Relaxed surfaces of Fe (Im-3m)

Miller indices refer to the conventional cell with roughly a = 2.9 Å. A slab's termination, or an adsorbate's site, needn't be the most stable one. Unless it was free, the lattice is the bulk crystal's, which may come from another functional.

A (110) slab (Fe5, net moment 12.5 μB), relaxed in RPBE:
5
Lattice="2.4778 0 0 -0.8259 2.3361 0 0 0 22.2323" pbc="T T F"
Fe 0 0 7.043
Fe 0.826 1.168 9.073
Fe 0 0 11.116
Fe 0.826 1.168 13.16
Fe 0 0 15.189

A (110) slab with H added as an adsorbate (Fe35H, net moment 87.7 μB), relaxed in RPBE with the first 21 atoms held:
36
Lattice="-4.1296 4.6721 0 -6.6074 -2.3361 0 0 0 22.2323" pbc="T T F"
Fe -7.433 0 5.793
Fe -4.956 0 5.793
Fe -2.478 0 5.793
Fe 0 0 5.793
Fe -8.259 2.336 5.793
Fe -5.781 2.336 5.793
Fe -3.304 2.336 5.793
Fe -5.781 -1.168 7.823
Fe -3.304 -1.168 7.823
Fe -9.085 1.168 7.823
Fe -6.607 1.168 7.823
Fe -4.13 1.168 7.823
Fe -1.652 1.168 7.823
Fe -4.956 3.504 7.823
Fe -7.433 0 9.866
Fe -4.956 0 9.866
Fe -2.478 0 9.866
Fe 0 0 9.866
Fe -8.259 2.336 9.866
Fe -5.781 2.336 9.866
Fe -3.304 2.336 9.866
Fe -5.785 -1.167 11.911
Fe -9.078 1.17 11.921
Fe -6.606 1.167 11.919
Fe -4.132 1.168 11.912
Fe -1.655 1.164 11.923
Fe -7.43 3.502 11.905
Fe -4.951 3.504 11.916
Fe -7.435 -0.002 13.945
Fe -4.955 -0.007 13.939
Fe -0.004 -0.001 13.94
Fe -5.761 2.322 13.94
Fe -3.294 2.342 13.945
Fe -2.483 0.001 13.958
Fe -8.258 2.34 13.959
H -3.739 -0.861 14.932

A (110) slab with H added as an adsorbate (Fe35H, net moment 87.6 μB), relaxed in RPBE with the first 21 atoms held:
36
Lattice="-4.1296 4.6721 0 -6.6074 -2.3361 0 0 0 22.2323" pbc="T T F"
Fe -7.433 0 5.793
Fe -4.956 0 5.793
Fe -2.478 0 5.793
Fe 0 0 5.793
Fe -8.259 2.336 5.793
Fe -5.781 2.336 5.793
Fe -3.304 2.336 5.793
Fe -5.781 -1.168 7.823
Fe -3.304 -1.168 7.823
Fe -9.085 1.168 7.823
Fe -6.607 1.168 7.823
Fe -4.13 1.168 7.823
Fe -1.652 1.168 7.823
Fe -4.956 3.504 7.823
Fe -7.433 0 9.866
Fe -4.956 0 9.866
Fe -2.478 0 9.866
Fe 0 0 9.866
Fe -8.259 2.336 9.866
Fe -5.781 2.336 9.866
Fe -3.304 2.336 9.866
Fe -5.787 -1.168 11.912
Fe -3.306 -1.169 11.919
Fe -9.082 1.168 11.911
Fe -6.605 1.169 11.919
Fe -4.124 1.168 11.912
Fe -1.652 1.168 11.918
Fe -4.959 3.504 11.911
Fe -7.421 -0.012 13.94
Fe -4.956 0 13.936
Fe -2.49 0.012 13.94
Fe -3.305 2.342 13.939
Fe -4.128 4.666 13.939
Fe -8.259 2.341 13.958
Fe -5.782 2.331 13.958
H -3.717 3.504 15.113

A (110) slab (Fe35, net moment 87.9 μB), relaxed in RPBE with the first 21 atoms held:
35
Lattice="-4.1296 4.6721 0 -6.6074 -2.3361 0 0 0 22.2323" pbc="T T F"
Fe -7.433 0 5.793
Fe -4.956 0 5.793
Fe -2.478 0 5.793
Fe 0 0 5.793
Fe -8.259 2.336 5.793
Fe -5.781 2.336 5.793
Fe -3.304 2.336 5.793
Fe -5.781 -1.168 7.823
Fe -3.304 -1.168 7.823
Fe -9.085 1.168 7.823
Fe -6.607 1.168 7.823
Fe -4.13 1.168 7.823
Fe -1.652 1.168 7.823
Fe -4.956 3.504 7.823
Fe -7.433 0 9.866
Fe -4.956 0 9.866
Fe -2.478 0 9.866
Fe 0 0 9.866
Fe -8.259 2.336 9.866
Fe -5.781 2.336 9.866
Fe -3.304 2.336 9.866
Fe -5.781 -1.168 11.912
Fe -3.303 -1.168 11.913
Fe -9.085 1.168 11.913
Fe -6.607 1.168 11.913
Fe -4.129 1.168 11.913
Fe -1.652 1.168 11.913
Fe -4.955 3.504 11.912
Fe -7.432 -0.001 13.941
Fe -4.955 -0.001 13.941
Fe -2.477 0 13.942
Fe -8.258 2.335 13.941
Fe -5.78 2.335 13.941
Fe -3.303 2.336 13.941
Fe -4.129 4.671 13.941
